Relaxed surfaces of RuOF2 (P6/mmm)

Miller indices refer to the conventional cell with roughly a = 13.1 Å, c = 3.6 Å. A slab's termination, or an adsorbate's site, needn't be the most stable one. Unless it was free, the lattice is the bulk crystal's, which may come from another functional.

A (10-10) slab (24 F, 12 O and 12 Ru atoms), relaxed in r2SCAN:
48
Lattice="7.2842 0 0 0 12.934 0 0 0 25.617" pbc="T T F"
F 3.642 5.128 7.344
F 3.642 7.806 7.344
Ru 3.642 6.467 8.604
O 1.782 6.467 8.718
O 5.502 6.467 8.718
Ru 0 6.467 8.931
F 0 4.692 9.957
F 3.642 4.992 10
F 3.642 7.941 10
F 0 8.242 9.957
F 0 2.496 11.736
F 3.642 2.532 11.715
F 0 10.438 11.736
F 3.642 10.402 11.715
Ru 0 4.49 11.943
O 1.82 4.528 11.945
O 5.464 4.528 11.945
Ru 0 8.444 11.943
O 1.82 8.406 11.945
O 5.464 8.406 11.945
Ru 3.642 4.549 11.955
Ru 3.642 8.385 11.955
F 0 6.467 12.396
F 3.642 6.467 12.532
F 0 0 13.085
F 3.642 0 13.221
Ru 0 1.918 13.662
O 1.822 1.939 13.672
O 5.462 1.939 13.672
Ru 3.642 1.977 13.674
Ru 0 11.016 13.662
O 1.822 10.995 13.672
Ru 3.642 10.957 13.674
O 5.462 10.995 13.672
F 0 3.935 13.902
F 3.642 3.971 13.881
F 0 8.999 13.902
F 3.642 8.963 13.881
F 0 1.474 15.617
F 0 11.459 15.617
F 3.642 1.775 15.66
F 3.642 11.159 15.66
Ru 3.642 0 16.686
O 1.86 0 16.899
O 5.424 0 16.899
Ru 0 0 17.013
F 0 1.339 18.273
F 0 11.595 18.273

A (10-11) slab (72 F, 36 O and 36 Ru atoms), relaxed in r2SCAN:
144
Lattice="12.934 0 0 0 23.5489 0 0 0 24.8104" pbc="T T F"
F 1.433 9.117 6.889
F 7.899 20.891 6.888
O 4.733 6.638 7.355
O 11.199 18.412 7.355
O 8.244 6.393 7.463
O 1.776 18.168 7.463
F 2.451 11.488 7.869
F 8.918 23.263 7.869
F 11.878 9.93 7.967
F 5.411 21.704 7.967
Ru 0.833 10.663 8.138
Ru 7.3 22.438 8.138
O 6.527 3.183 8.514
F 9.124 8.683 8.539
O 0.059 14.958 8.514
F 2.657 20.458 8.539
F 3.769 8.828 8.629
F 10.235 20.602 8.629
F 0.003 7.605 8.763
Ru 11.075 8.272 8.792
Ru 1.777 8.523 8.825
F 6.469 19.38 8.762
Ru 4.607 20.047 8.792
Ru 8.244 20.297 8.825
F 2.585 6.575 8.912
F 9.051 18.349 8.912
Ru 4.546 6.947 9.004
Ru 11.013 18.721 9.004
Ru 8.316 6.878 9.093
F 6.454 7.603 9.071
Ru 1.849 18.652 9.093
F 12.92 19.378 9.071
F 10.311 6.478 9.186
F 3.844 18.252 9.185
O 0.29 11.738 9.476
O 6.757 23.513 9.475
F 4.991 5.064 9.601
F 11.457 16.838 9.601
F 7.928 5.039 9.781
F 1.46 16.813 9.781
Ru 6.461 3.73 10.116
Ru 12.928 15.504 10.116
O 11.163 8.825 10.453
O 4.695 20.6 10.453
F 5.22 2.186 10.592
O 1.795 8.76 10.578
F 11.687 13.96 10.592
O 8.262 20.534 10.578
F 7.778 2.289 10.671
F 1.311 14.063 10.671
O 4.452 7.396 10.821
O 10.918 19.17 10.821
O 8.396 7.426 10.899
O 1.928 19.2 10.899
Ru 6.542 0.766 11.175
Ru 0.075 12.54 11.175
F 11.523 11.257 11.578
F 5.056 23.031 11.578
F 1.559 11.295 11.692
F 8.026 23.069 11.692
O 6.433 4.283 11.926
O 12.9 16.057 11.926
F 3.861 9.793 11.964
F 9.089 9.783 12.003
F 2.622 21.558 12.003
F 10.328 21.567 11.964
F 6.454 8.612 12.235
Ru 11.068 9.412 12.23
F 12.92 20.387 12.234
Ru 4.6 21.186 12.23
Ru 1.9 9.42 12.288
Ru 8.366 21.194 12.288
Ru 4.568 7.987 12.522
Ru 11.034 19.762 12.522
Ru 8.334 7.996 12.581
F 0.014 8.795 12.576
Ru 1.866 19.77 12.581
F 6.48 20.569 12.576
F 2.606 7.614 12.846
F 10.312 7.624 12.807
F 3.845 19.399 12.807
F 9.073 19.389 12.846
O 6.501 1.35 12.885
O 0.034 13.124 12.885
F 4.908 6.113 13.119
F 11.375 17.887 13.118
F 7.878 6.151 13.233
F 1.411 17.925 13.233
Ru 6.392 4.867 13.636
Ru 12.859 16.641 13.635
O 11.006 9.981 13.912
O 4.538 21.756 13.911
O 2.016 10.012 13.989
O 8.482 21.786 13.989
F 5.156 3.344 14.14
F 11.623 15.118 14.14
F 7.714 3.447 14.219
O 4.672 8.647 14.232
F 1.247 15.222 14.219
O 11.139 20.422 14.232
O 8.239 8.582 14.357
O 1.771 20.356 14.357
Ru 6.473 1.903 14.695
Ru 0.006 13.678 14.695
F 5.006 0.594 15.03
F 11.474 12.368 15.03
F 7.943 0.569 15.209
F 1.477 12.343 15.209
O 6.177 5.669 15.335
O 12.644 17.443 15.335
F 9.09 10.929 15.625
F 2.623 22.704 15.625
F 0.014 9.804 15.74
Ru 11.085 10.529 15.717
F 6.48 21.578 15.74
Ru 4.618 22.304 15.717
Ru 1.921 10.46 15.806
Ru 8.388 22.235 15.806
F 3.883 10.833 15.898
F 10.349 22.607 15.898
Ru 4.69 8.885 15.986
Ru 8.327 9.135 16.018
F 6.465 9.802 16.048
Ru 11.157 20.659 15.985
Ru 1.859 20.91 16.018
F 12.931 21.577 16.048
F 2.699 8.58 16.181
F 9.165 20.354 16.181
O 6.407 2.45 16.296
F 10.277 8.724 16.272
O 12.875 14.224 16.297
F 3.81 20.498 16.272
Ru 5.634 6.744 16.673
Ru 12.101 18.518 16.672
F 7.523 7.478 16.843
F 1.056 19.252 16.843
F 4.016 5.919 16.942
F 10.483 17.693 16.941
O 11.158 11.014 17.348
O 4.69 22.789 17.348
O 1.734 10.77 17.455
O 8.201 22.544 17.455
F 5.035 8.291 17.922
F 11.501 20.065 17.922

A (22-41) slab (72 F, 36 O and 36 Ru atoms, net moment 2.9 μB), relaxed in r2SCAN:
144
Lattice="14.8441 0 0 -2.0604 14.6972 0 0 0 28.9262" pbc="T T F"
O 9.155 2.279 7.188
F 1.523 7.963 7.503
O 3.087 10.092 7.692
F 7.603 4.344 8.127
F 0.017 4.63 8.385
F 4.766 0.837 8.535
F 2.302 2.643 8.576
Ru 8.878 3.073 8.598
O 2.653 5.278 8.724
Ru 13.096 5.465 8.789
Ru 4.426 5.668 8.849
F 3.88 7.72 8.754
Ru 2.378 9.038 8.773
Ru 3.725 13.823 8.813
O 4.82 3.787 8.921
F 11.535 6.42 8.911
F 4.954 12.459 8.851
F 0.898 10.491 9.08
O 12.343 3.869 9.191
O 2.385 12.691 9.218
F 7.268 0.348 9.301
F 10.531 1.902 9.348
F -0.762 7.102 9.339
F 6.106 6.21 9.396
Ru 1.524 4.188 9.643
Ru 3.983 2.327 9.697
F 9.869 4.336 9.86
O 8.034 2.586 10.138
O 1.445 8.193 10.105
F 3.153 10.219 10.282
Ru 1.756 11.611 10.546
O 3.079 0.992 10.607
O 0.48 3.054 10.626
Ru 11.35 3.201 10.585
F 3.077 3.722 10.829
F 0.332 13.032 10.85
F 1.213 5.675 10.942
F 0.373 0.376 11.022
F 12.862 1.972 11.027
F 5.524 2.203 10.969
Ru 7.281 1.224 11.117
Ru 0.14 7.356 11.106
F 9.005 0.266 11.535
F -1.017 8.963 11.504
Ru 2.182 0.074 11.887
F 11.874 4.701 11.856
O 0.986 10.6 11.861
F 3.019 12.42 11.893
Ru -0.212 2.061 11.962
O 10.38 2.472 11.952
O 13.862 6.364 12.159
O 4.366 14.693 12.169
F 1.619 1.81 12.783
F 7.756 2.233 12.795
F 1.11 7.989 12.752
F 3.865 0.07 13.001
F -0.491 3.785 12.991
Ru 9.553 1.381 13.13
Ru 0.03 9.665 13.072
O -0.729 13.808 13.207
F 11.263 0.324 13.343
O 13.833 1.125 13.31
F -1.262 11.189 13.255
Ru 13.063 5.276 13.374
Ru 3.442 13.692 13.387
F 11.457 13.181 13.46
F 11.939 6.852 14.005
F 5.148 12.766 13.998
O 8.755 0.261 14.343
O -0.94 8.713 14.317
F 1.402 10.161 14.402
Ru -1.634 12.792 14.401
Ru 12.906 0.115 14.484
F 9.858 2.763 14.497
O 12.205 4.199 14.573
O 2.511 12.667 14.568
F 6.123 0.164 14.923
F -0.663 6.065 14.876
F 12.583 14.42 15.436
Ru 13.056 7.635 15.508
Ru 5.766 13.939 15.529
F 12.525 1.713 15.632
O 12.282 11.774 15.593
F 0 12.586 15.557
O 9.925 13.794 15.695
Ru 11.241 3.247 15.816
Ru 1.711 11.542 15.771
F 11.76 9.116 15.916
F 7.406 12.857 15.918
F 3.517 10.7 16.104
F 9.647 11.108 16.121
F 10.161 4.922 16.151
O 12.264 6.533 16.718
O 4.846 12.936 16.749
Ru 11.492 10.849 16.933
F 8.243 0.516 17.025
O 10.287 2.315 17.04
F -0.606 8.211 17.029
O 0.889 10.444 16.951
Ru 9.103 12.849 17.003
F 12.305 3.936 17.385
F 2.263 12.655 17.369
Ru 11.16 5.544 17.779
Ru 3.982 11.703 17.785
F 10.078 7.225 17.909
F 13.256 10.938 17.882
F 10.899 12.543 17.871
F 8.205 9.238 18.024
F 5.741 10.711 17.951
F 8.876 14.572 18.048
Ru -0.081 9.703 18.311
O 10.804 9.866 18.296
O 8.196 11.912 18.297
Ru 9.523 1.317 18.363
F 8.143 2.721 18.658
O 3.229 10.325 18.741
O 9.862 4.731 18.821
F 1.403 8.551 19.009
Ru 9.744 8.7 19.204
Ru 7.301 10.596 19.191
F 12.109 5.765 19.525
F 0.749 10.975 19.574
F 4.001 12.556 19.613
O 8.896 0.226 19.693
O -1.073 9.026 19.705
F 10.413 2.428 19.814
F 5.252 6.4 19.803
F 6.324 0.455 20.002
O 6.531 9.051 19.967
F -0.219 6.5 20.07
Ru 6.817 7.289 20.118
Ru 13.04 7.423 20.114
O 8.581 7.56 20.063
Ru 5.491 13.787 20.07
Ru 8.951 3.898 20.161
F 7.481 5.228 20.243
Ru 2.407 9.788 20.275
F 8.962 10.226 20.318
F 6.511 12.057 20.365
F 11.237 8.199 20.46
F 3.723 8.519 20.655
O 8.277 2.823 21.237
F 9.842 4.949 21.425
O 2.14 10.524 21.717

A (22-41) slab (72 F, 36 O and 36 Ru atoms, net moment 5 μB), relaxed in r2SCAN:
144
Lattice="14.8441 0 0 -2.0604 14.6972 0 0 0 28.9262" pbc="T T F"
O 9.161 2.261 7.197
F 1.523 7.959 7.509
O 3.068 10.093 7.698
F 7.602 4.327 8.122
F 0.014 4.642 8.396
F 4.768 0.847 8.547
F 2.302 2.65 8.587
Ru 8.881 3.062 8.602
O 2.653 5.285 8.738
Ru 13.086 5.467 8.794
F 3.874 7.727 8.77
Ru 2.37 9.039 8.783
Ru 3.722 13.825 8.825
O 4.82 3.793 8.935
Ru 4.425 5.673 8.853
F 11.52 6.414 8.906
F 4.945 12.455 8.866
F 0.889 10.49 9.086
O 12.34 3.868 9.2
O 2.376 12.697 9.221
F 7.273 0.345 9.308
F -0.784 7.111 9.349
F 10.533 1.898 9.36
F 6.118 6.22 9.358
Ru 3.982 2.334 9.706
Ru 1.519 4.196 9.653
F 9.866 4.332 9.863
O 8.034 2.583 10.143
O 1.432 8.194 10.107
F 3.144 10.22 10.286
O 3.078 1.002 10.617
O 0.476 3.062 10.634
Ru 11.347 3.203 10.595
Ru 1.747 11.614 10.552
F 3.075 3.728 10.839
F 1.203 5.684 10.949
F 0.327 13.041 10.857
F 0.374 0.384 11.033
F 12.859 1.977 11.041
F 5.525 2.2 10.976
Ru 7.284 1.221 11.123
Ru 0.124 7.363 11.113
F 9.009 0.267 11.544
F -1.03 8.968 11.513
Ru 2.182 0.082 11.895
F 11.865 4.709 11.861
O 0.976 10.606 11.865
F 3.015 12.421 11.897
Ru -0.215 2.07 11.974
O 10.379 2.475 11.963
O 13.853 6.369 12.168
O 4.369 14.689 12.174
F 1.621 1.818 12.792
F 7.755 2.229 12.801
F 1.101 7.993 12.754
F 3.868 0.072 13.004
F -0.501 3.794 13
Ru 9.553 1.381 13.141
Ru 0.023 9.668 13.081
O -0.724 13.817 13.217
O 13.837 1.138 13.323
F -1.262 11.2 13.278
F 11.267 0.334 13.365
Ru 13.048 5.282 13.383
Ru 3.443 13.689 13.391
F 11.465 13.194 13.488
F 11.926 6.859 14.009
F 5.149 12.761 14.005
O -0.943 8.716 14.325
O 8.754 0.258 14.35
F 1.405 10.162 14.399
Ru -1.623 12.81 14.418
Ru 12.912 0.133 14.507
F 9.852 2.762 14.51
O 12.19 4.21 14.582
O 2.511 12.668 14.574
F 6.124 0.159 14.928
F -0.683 6.066 14.887
F 12.599 14.442 15.449
Ru 13.042 7.64 15.517
Ru 5.767 13.936 15.537
F 12.527 1.736 15.65
O 12.297 11.801 15.625
F 0.011 12.59 15.572
O 9.94 13.817 15.723
Ru 11.229 3.26 15.831
Ru 1.719 11.535 15.774
F 11.77 9.144 15.926
F 7.415 12.869 15.937
F 3.529 10.697 16.083
F 9.677 11.135 16.137
F 10.137 4.927 16.156
O 12.237 6.549 16.728
O 4.845 12.933 16.758
O 0.9 10.428 16.949
F 8.234 0.527 17.02
F -0.617 8.208 17.033
Ru 11.515 10.87 16.959
Ru 9.111 12.867 17.028
O 10.278 2.326 17.055
F 12.277 3.96 17.401
F 2.274 12.624 17.385
Ru 11.118 5.565 17.79
Ru 4.001 11.673 17.78
F 10.045 7.253 17.915
F 5.776 10.722 17.933
F 13.277 10.935 17.919
F 10.914 12.561 17.901
F 8.193 9.239 18.046
F 8.859 14.587 18.075
Ru -0.055 9.68 18.315
O 10.787 9.882 18.281
O 8.204 11.924 18.314
Ru 9.495 1.33 18.37
F 8.113 2.734 18.634
O 3.28 10.25 18.7
O 9.823 4.749 18.829
F 1.419 8.481 18.945
F 5.556 6.612 18.972
Ru 9.741 8.733 19.212
Ru 7.304 10.607 19.213
F 12.05 5.795 19.548
F 0.835 10.9 19.593
F 4.022 12.48 19.628
O 8.848 0.24 19.688
O -1.039 9.007 19.715
F 10.356 2.439 19.84
F 6.264 0.399 19.938
O 6.531 9.08 19.973
F -0.252 6.465 20.079
Ru 6.864 7.294 20.054
Ru 13.027 7.425 20.124
O 8.643 7.516 20.126
Ru 5.469 13.77 20.06
Ru 8.899 3.906 20.163
Ru 2.487 9.64 20.22
F 7.407 5.25 20.254
F 8.969 10.242 20.34
F 6.532 12.074 20.39
F 11.244 8.249 20.466
F 3.775 8.311 20.509
O 8.164 2.837 21.212
F 9.783 4.932 21.449
O 2.246 10.302 21.702

A (22-41) slab (72 F, 36 O and 36 Ru atoms, net moment 4 μB), relaxed in r2SCAN:
144
Lattice="14.8441 0 0 -2.0604 14.6972 0 0 0 29.0864" pbc="T T F"
F -1.326 12.113 6.615
O 12.127 0.073 7.049
F 11.083 12.37 7.889
F 11.746 7.756 7.983
F 1.891 14.694 7.986
F 5.219 12.758 8.135
Ru 3.373 13.619 8.146
O 13.179 10.002 8.379
Ru 13.044 11.86 8.391
O 2.549 12.042 8.387
O 7.106 14.547 8.4
F 10.332 2.227 8.513
F -0.572 7.326 8.494
F 12.753 14.093 8.5
Ru 10.833 14.323 8.452
O 12.242 4.123 8.672
Ru 12.991 5.732 8.678
F 6.593 0.478 8.815
F 1.245 9.718 8.792
F 0.037 12.14 9.022
F 12.822 1.549 9.233
Ru 12.853 8.411 9.393
Ru 5.989 14.008 9.541
Ru 1.671 11.243 9.798
Ru 11.419 2.936 9.856
O 9.824 14.02 9.899
O 12.406 11.888 10.085
F 7.413 12.703 10.131
F 9.75 11.25 10.187
O 12.345 6.534 10.326
F 10.297 4.573 10.373
F 11.469 9.261 10.403
F 3.438 10.597 10.52
O 4.864 13.065 10.708
F 8.369 0.672 10.941
F -0.812 8.637 10.964
F 2.291 12.783 11.145
O 10.612 2.009 11.199
O 0.693 10.723 11.247
Ru 9.094 12.856 11.179
F 12.531 3.99 11.321
Ru 11.402 11.038 11.33
Ru 11.384 5.552 11.79
Ru 3.963 11.972 11.887
F 10.239 7.232 12.138
F 10.88 12.796 12.135
F 5.713 10.999 12.269
F 7.934 9.118 12.449
O 8.308 11.82 12.412
F 8.785 14.387 12.382
Ru 9.579 1.183 12.454
Ru -0.218 9.793 12.505
O 10.489 10.034 12.515
F 13.022 10.975 12.485
F 8.47 2.837 12.783
F 1.53 8.791 12.802
O 10.519 4.612 13.106
F 12.659 6.258 13.14
O 3.083 10.997 13.179
F 4.268 13.385 13.289
Ru 9.676 8.731 13.431
Ru 7.307 10.761 13.456
O 8.559 0.167 13.623
O -1.095 8.65 13.636
F 10.713 1.957 13.918
F 0.483 10.879 14.029
Ru 9.576 3.569 14.316
Ru 2.206 9.902 14.353
F 8.21 5.012 14.496
F 6.191 7.128 14.531
O 8.813 7.567 14.499
F 3.854 8.773 14.471
F 11.264 8.596 14.615
O 6.304 9.802 14.588
F 8.926 10.241 14.555
F 6.907 12.357 14.59
Ru 12.911 7.466 14.734
Ru 5.542 13.799 14.77
F -0.21 6.49 15.058
F 6.464 0.714 15.168
O 8.618 2.504 15.463
O 1.368 8.718 15.451
Ru 7.811 6.608 15.631
Ru 5.441 8.638 15.656
F 10.85 3.984 15.797
O 12.034 6.372 15.907
F 2.458 11.111 15.946
O 4.598 12.756 15.98
F 13.587 8.578 16.284
F 6.647 14.531 16.304
Ru 7.599 1.488 16.632
F 2.096 6.393 16.601
O 4.628 7.334 16.571
Ru 0.491 7.575 16.581
F 7.183 8.251 16.637
F 6.333 2.981 16.704
O 6.809 5.549 16.674
F 9.405 6.37 16.818
F 4.878 10.136 16.948
F 4.237 4.573 16.951
Ru 11.154 5.396 17.199
Ru 3.733 11.817 17.296
Ru 3.716 6.331 17.756
O -0.42 6.645 17.84
F 2.586 13.379 17.765
O 6.566 0.663 17.888
Ru 6.023 4.512 17.907
F 12.826 4.585 17.942
F 8.809 1.999 18.145
F 1.085 8.732 18.122
O 10.253 4.303 18.379
F 11.68 6.772 18.566
F 3.648 8.107 18.683
F 4.82 12.796 18.713
O 2.772 10.835 18.761
F 5.367 6.119 18.899
F 7.704 4.665 18.955
O 2.711 5.481 19.001
O 5.293 3.348 19.187
Ru 3.699 14.433 19.231
Ru 13.447 6.125 19.289
Ru 9.128 3.361 19.546
Ru 2.264 8.958 19.694
F 4.355 1.122 19.853
F 0.236 5.229 20.064
F 10.585 2.194 20.271
F -0.972 7.651 20.294
Ru 2.126 11.637 20.408
O 2.875 13.246 20.415
F 6.846 0.445 20.574
Ru 4.284 3.045 20.635
F 2.364 3.275 20.587
F 0.845 10.042 20.592
O 8.012 2.822 20.687
O 12.568 5.326 20.699
Ru 2.073 5.509 20.696
O 1.938 7.366 20.707
Ru 11.744 3.75 20.94
F 9.898 4.611 20.952
F 13.226 2.675 21.1
F 3.371 9.613 21.103
F 4.034 4.998 21.197
O 5.051 2.598 22.038
F 1.599 5.255 22.472
